Relaxed structures from a DFT study of a single Rh adatom at an A step (with a square microfacet), with Ta in every second site of its edge, of Rh(111)

They can include metastable forms and reference structures, such as a clean host or a free molecule. Learned potentials proposed many of the starting structures, and made any amorphous part.

A clean slab (Rh78Ta2, net moment 5.2 μB), relaxed in r2SCAN+rVV10 with the first 40 atoms held:
80
Lattice="10.7147 0 0 0 11.0444 0 0 0 24.2" pbc="T T F"
Rh 0 1.299 2
Rh 2.679 1.299 2
Rh 5.357 1.299 2
Rh 8.036 1.299 2
Rh 1.339 10.07 2.459
Rh 4.018 10.07 2.459
Rh 6.697 10.07 2.459
Rh 9.375 10.07 2.459
Rh 0 7.796 2.919
Rh 2.679 7.796 2.919
Rh 5.357 7.796 2.919
Rh 8.036 7.796 2.919
Rh 1.339 5.522 3.378
Rh 4.018 5.522 3.378
Rh 6.697 5.522 3.378
Rh 9.375 5.522 3.378
Rh 0 3.248 3.837
Rh 2.679 3.248 3.837
Rh 5.357 3.248 3.837
Rh 8.036 3.248 3.837
Rh 1.339 0.974 4.297
Rh 4.018 0.974 4.297
Rh 6.697 0.974 4.297
Rh 9.375 0.974 4.297
Rh 0 9.745 4.756
Rh 2.679 9.745 4.756
Rh 5.357 9.745 4.756
Rh 8.036 9.745 4.756
Rh 1.339 7.471 5.216
Rh 4.018 7.471 5.216
Rh 6.697 7.471 5.216
Rh 9.375 7.471 5.216
Rh 0 5.197 5.675
Rh 2.679 5.197 5.675
Rh 5.357 5.197 5.675
Rh 8.036 5.197 5.675
Rh 1.339 2.924 6.134
Rh 4.018 2.924 6.134
Rh 6.697 2.924 6.134
Rh 9.375 2.924 6.134
Rh 0.005 0.653 6.594
Rh 2.674 0.653 6.594
Rh 5.362 0.653 6.594
Rh 8.031 0.653 6.594
Rh 1.339 9.437 7.026
Rh 4.018 9.423 7.016
Rh 6.697 9.437 7.026
Rh 9.375 9.423 7.016
Rh -0.001 7.165 7.5
Rh 2.68 7.165 7.5
Rh 5.356 7.165 7.5
Rh 8.037 7.165 7.5
Rh 1.339 4.891 7.928
Rh 4.018 4.892 7.938
Rh 6.697 4.891 7.928
Rh 9.375 4.892 7.938
Rh 2.683 2.596 8.419
Rh 5.354 2.596 8.419
Rh 8.04 2.596 8.419
Rh 10.711 2.596 8.419
Rh 1.339 0.313 8.951
Rh 4.018 0.334 9.019
Rh 6.697 0.313 8.951
Rh 9.375 0.334 9.019
Rh 0.001 9.113 9.294
Rh 2.678 9.113 9.294
Rh 5.358 9.113 9.294
Rh 8.035 9.113 9.294
Rh 4.018 6.813 9.766
Rh 9.375 6.813 9.766
Rh 1.339 6.877 9.763
Rh 6.697 6.877 9.763
Rh 2.682 4.563 10.213
Rh 5.354 4.563 10.213
Rh 8.039 4.563 10.213
Rh 10.711 4.563 10.213
Ta 4.018 2.311 10.567
Ta 9.375 2.311 10.567
Rh 1.339 2.3 10.675
Rh 6.697 2.3 10.675

A clean slab (Rh78Ta2), relaxed in PBEsol with the first 40 atoms held:
80
Lattice="10.692 0 0 0 11.0211 0 0 0 24.1489" pbc="T T F"
Rh 0 1.297 1.996
Rh 2.673 1.297 1.996
Rh 5.346 1.297 1.996
Rh 8.019 1.297 1.996
Rh 1.337 10.049 2.454
Rh 4.01 10.049 2.454
Rh 6.683 10.049 2.454
Rh 9.355 10.049 2.454
Rh 0 7.78 2.913
Rh 2.673 7.78 2.913
Rh 5.346 7.78 2.913
Rh 8.019 7.78 2.913
Rh 1.337 5.511 3.371
Rh 4.01 5.511 3.371
Rh 6.683 5.511 3.371
Rh 9.355 5.511 3.371
Rh 0 3.241 3.829
Rh 2.673 3.241 3.829
Rh 5.346 3.241 3.829
Rh 8.019 3.241 3.829
Rh 1.337 0.972 4.288
Rh 4.01 0.972 4.288
Rh 6.683 0.972 4.288
Rh 9.355 0.972 4.288
Rh 0 9.725 4.746
Rh 2.673 9.725 4.746
Rh 5.346 9.725 4.746
Rh 8.019 9.725 4.746
Rh 1.337 7.455 5.205
Rh 4.01 7.455 5.205
Rh 6.683 7.455 5.205
Rh 9.355 7.455 5.205
Rh 0 5.186 5.663
Rh 2.673 5.186 5.663
Rh 5.346 5.186 5.663
Rh 8.019 5.186 5.663
Rh 1.337 2.917 6.122
Rh 4.01 2.917 6.122
Rh 6.683 2.917 6.122
Rh 9.355 2.917 6.122
Rh 0.005 0.653 6.574
Rh 2.668 0.653 6.574
Rh 5.351 0.653 6.574
Rh 8.014 0.653 6.574
Rh 1.337 9.42 7.004
Rh 4.01 9.405 6.993
Rh 6.683 9.42 7.004
Rh 9.355 9.405 6.993
Rh -0.001 7.151 7.476
Rh 2.674 7.151 7.476
Rh 5.345 7.151 7.476
Rh 8.02 7.151 7.476
Rh 1.337 4.883 7.908
Rh 4.01 4.881 7.917
Rh 6.683 4.883 7.908
Rh 9.355 4.881 7.917
Rh 2.678 2.591 8.399
Rh 5.341 2.591 8.399
Rh 8.024 2.591 8.399
Rh 10.688 2.591 8.399
Rh 1.337 0.314 8.928
Rh 6.683 0.314 8.928
Rh 4.01 0.329 8.983
Rh 9.355 0.329 8.983
Rh 0.001 9.092 9.261
Rh 2.672 9.092 9.261
Rh 5.347 9.092 9.261
Rh 8.018 9.092 9.261
Rh 4.01 6.803 9.733
Rh 9.355 6.803 9.733
Rh 1.337 6.863 9.728
Rh 6.683 6.863 9.728
Rh 2.676 4.562 10.18
Rh 5.343 4.562 10.18
Rh 8.022 4.562 10.18
Rh 10.689 4.562 10.18
Rh 1.337 2.311 10.64
Ta 4.01 2.316 10.555
Rh 6.683 2.311 10.64
Ta 9.355 2.316 10.555

A clean slab (Rh78Ta2), relaxed in RPBE with the first 40 atoms held:
80
Lattice="10.9002 0 0 0 11.2357 0 0 0 24.6191" pbc="T T F"
Rh 0 1.322 2.035
Rh 2.725 1.322 2.035
Rh 5.45 1.322 2.035
Rh 8.175 1.322 2.035
Rh 1.363 10.244 2.502
Rh 4.088 10.244 2.502
Rh 6.813 10.244 2.502
Rh 9.538 10.244 2.502
Rh 0 7.931 2.969
Rh 2.725 7.931 2.969
Rh 5.45 7.931 2.969
Rh 8.175 7.931 2.969
Rh 1.363 5.618 3.437
Rh 4.088 5.618 3.437
Rh 6.813 5.618 3.437
Rh 9.538 5.618 3.437
Rh 0 3.305 3.904
Rh 2.725 3.305 3.904
Rh 5.45 3.305 3.904
Rh 8.175 3.305 3.904
Rh 1.363 0.991 4.371
Rh 4.088 0.991 4.371
Rh 6.813 0.991 4.371
Rh 9.538 0.991 4.371
Rh 0 9.914 4.839
Rh 2.725 9.914 4.839
Rh 5.45 9.914 4.839
Rh 8.175 9.914 4.839
Rh 1.363 7.601 5.306
Rh 4.088 7.601 5.306
Rh 6.813 7.601 5.306
Rh 9.538 7.601 5.306
Rh 0 5.287 5.773
Rh 2.725 5.287 5.773
Rh 5.45 5.287 5.773
Rh 8.175 5.287 5.773
Rh 1.363 2.974 6.241
Rh 4.088 2.974 6.241
Rh 6.813 2.974 6.241
Rh 9.538 2.974 6.241
Rh 0.005 0.666 6.696
Rh 2.72 0.666 6.696
Rh 5.455 0.666 6.696
Rh 8.17 0.666 6.696
Rh 1.363 9.603 7.136
Rh 4.088 9.588 7.124
Rh 6.813 9.603 7.136
Rh 9.538 9.588 7.124
Rh -0.001 7.289 7.619
Rh 2.726 7.289 7.619
Rh 5.449 7.289 7.619
Rh 8.176 7.289 7.619
Rh 1.363 4.977 8.06
Rh 4.088 4.976 8.068
Rh 6.813 4.977 8.06
Rh 9.538 4.976 8.068
Rh 2.729 2.638 8.564
Rh 5.447 2.638 8.564
Rh 8.179 2.638 8.564
Rh 10.897 2.638 8.564
Rh 1.363 0.315 9.098
Rh 6.813 0.315 9.098
Rh 4.088 0.34 9.18
Rh 9.538 0.34 9.18
Rh 0.001 9.27 9.438
Rh 2.725 9.27 9.438
Rh 5.451 9.27 9.438
Rh 8.175 9.27 9.438
Rh 4.088 6.93 9.922
Rh 9.538 6.93 9.922
Rh 1.363 7.003 9.917
Rh 6.813 7.003 9.917
Rh 2.73 4.642 10.384
Rh 5.446 4.642 10.384
Rh 8.18 4.642 10.384
Rh 10.896 4.642 10.384
Ta 4.088 2.374 10.731
Ta 9.538 2.374 10.731
Rh 1.363 2.342 10.858
Rh 6.813 2.342 10.858
